Relaxed structures from a DFT study of cyclo[CCCH2CH2CCCH2CH] adsorbed on Ru(0001)

They can include metastable forms and reference structures, such as a clean host or a free molecule. Learned potentials proposed many of the starting structures, and made any amorphous part.

A slab (C8H7Ru64), relaxed in rev-vdW-DF2 with the first 32 atoms held:
79
Lattice="10.8425 0 0 -5.4212 9.3898 0 0 0 22.5" pbc="T T F"
Ru 0 1.565 6
Ru 2.711 1.565 6
Ru 5.421 1.565 6
Ru 8.132 1.565 6
Ru -1.355 3.912 6
Ru 1.355 3.912 6
Ru 4.066 3.912 6
Ru 6.777 3.912 6
Ru -2.711 6.26 6
Ru 0 6.26 6
Ru 2.711 6.26 6
Ru 5.421 6.26 6
Ru -4.066 8.607 6
Ru -1.355 8.607 6
Ru 1.355 8.607 6
Ru 4.066 8.607 6
Ru 1.355 0.783 8.138
Ru 4.066 0.783 8.138
Ru 6.777 0.783 8.138
Ru 9.487 0.783 8.138
Ru 0 3.13 8.138
Ru 2.711 3.13 8.138
Ru 5.421 3.13 8.138
Ru 8.132 3.13 8.138
Ru -1.355 5.477 8.138
Ru 1.355 5.477 8.138
Ru 4.066 5.477 8.138
Ru 6.777 5.477 8.138
Ru -2.711 7.825 8.138
Ru 0 7.825 8.138
Ru 2.711 7.825 8.138
Ru 5.421 7.825 8.138
Ru 5.43 1.563 10.248
Ru 0.007 6.26 10.245
Ru 2.696 6.267 10.237
Ru 5.444 6.256 10.244
Ru 1.354 8.607 10.247
Ru 0.014 1.557 10.264
Ru 2.727 1.56 10.278
Ru 8.139 1.557 10.273
Ru -1.348 3.911 10.264
Ru 1.356 3.925 10.276
Ru 4.085 3.918 10.281
Ru 6.774 3.901 10.274
Ru -2.697 6.269 10.279
Ru -4.054 8.607 10.26
Ru -1.351 8.617 10.277
Ru 4.077 8.588 10.276
Ru 1.357 0.784 12.324
Ru 4.105 0.801 12.329
Ru 6.791 0.787 12.322
Ru 9.507 0.777 12.327
Ru -0.011 3.111 12.324
Ru 2.678 3.065 12.33
Ru 8.156 3.112 12.334
Ru -1.329 5.481 12.327
Ru -2.664 7.848 12.329
Ru -0.013 7.833 12.326
Ru 5.415 3.173 12.431
Ru 1.355 5.417 12.399
Ru 6.932 5.423 12.4
Ru 4.018 5.47 12.436
Ru 5.45 7.838 12.393
Ru 2.696 7.867 12.388
C 5.665 5.982 13.855
C 5.183 4.638 13.989
C 2.589 5.455 14.069
C 3.057 6.772 14.071
C 5.401 7.255 14.502
H 2.512 3.418 14.779
C 2.94 4.39 15.104
C 4.001 7.377 15.099
H 6.223 7.727 15.053
C 4.479 4.22 15.286
H 3.758 8.437 15.271
H 4.7 3.172 15.533
H 2.456 4.615 16.073
H 4.852 4.84 16.117
H 3.92 6.857 16.075

A slab (C8H7Ru64), relaxed in rev-vdW-DF2 with the first 32 atoms held:
79
Lattice="10.8425 0 0 -5.4212 9.3898 0 0 0 22.5" pbc="T T F"
Ru 0 1.565 6
Ru 2.711 1.565 6
Ru 5.421 1.565 6
Ru 8.132 1.565 6
Ru -1.355 3.912 6
Ru 1.355 3.912 6
Ru 4.066 3.912 6
Ru 6.777 3.912 6
Ru -2.711 6.26 6
Ru 0 6.26 6
Ru 2.711 6.26 6
Ru 5.421 6.26 6
Ru -4.066 8.607 6
Ru -1.355 8.607 6
Ru 1.355 8.607 6
Ru 4.066 8.607 6
Ru 1.355 0.783 8.138
Ru 4.066 0.783 8.138
Ru 6.777 0.783 8.138
Ru 9.487 0.783 8.138
Ru 0 3.13 8.138
Ru 2.711 3.13 8.138
Ru 5.421 3.13 8.138
Ru 8.132 3.13 8.138
Ru -1.355 5.477 8.138
Ru 1.355 5.477 8.138
Ru 4.066 5.477 8.138
Ru 6.777 5.477 8.138
Ru -2.711 7.825 8.138
Ru 0 7.825 8.138
Ru 2.711 7.825 8.138
Ru 5.421 7.825 8.138
Ru 8.129 1.555 10.246
Ru -1.351 3.918 10.249
Ru 0.004 6.269 10.244
Ru 0.003 1.559 10.261
Ru 2.716 1.561 10.267
Ru 5.417 1.562 10.258
Ru 1.358 3.913 10.26
Ru 4.083 3.9 10.286
Ru 6.786 3.896 10.264
Ru -2.689 6.258 10.258
Ru 2.712 6.264 10.266
Ru 5.437 6.252 10.276
Ru -4.051 8.604 10.286
Ru -1.348 8.614 10.257
Ru 1.363 8.602 10.286
Ru 4.063 8.608 10.272
Ru 1.351 0.81 12.332
Ru 4.061 0.793 12.333
Ru 6.772 0.761 12.326
Ru 9.488 0.8 12.316
Ru 0.005 3.127 12.32
Ru 2.688 3.124 12.328
Ru 1.338 5.472 12.316
Ru 3.994 5.482 12.311
Ru 0.021 7.84 12.326
Ru 2.694 7.831 12.329
Ru 5.377 7.843 12.348
Ru 8.16 3.082 12.387
Ru 5.36 3.158 12.427
Ru -1.289 5.475 12.43
Ru -2.735 7.893 12.399
Ru 6.721 5.524 12.457
C -3.208 6.689 14.028
C 6.155 4.188 14.068
C 7.387 3.549 14.165
C -2.129 5.811 14.206
C 6.249 6.544 14.383
H 5.638 7.472 14.509
C 5.685 5.263 15.039
H 4.585 5.333 15.078
H 9.06 2.834 15.317
C 8.278 3.601 15.386
C -1.888 5.024 15.474
H -0.81 4.891 15.637
H 6.047 5.112 16.074
H 7.692 3.409 16.301
H -2.298 5.581 16.334
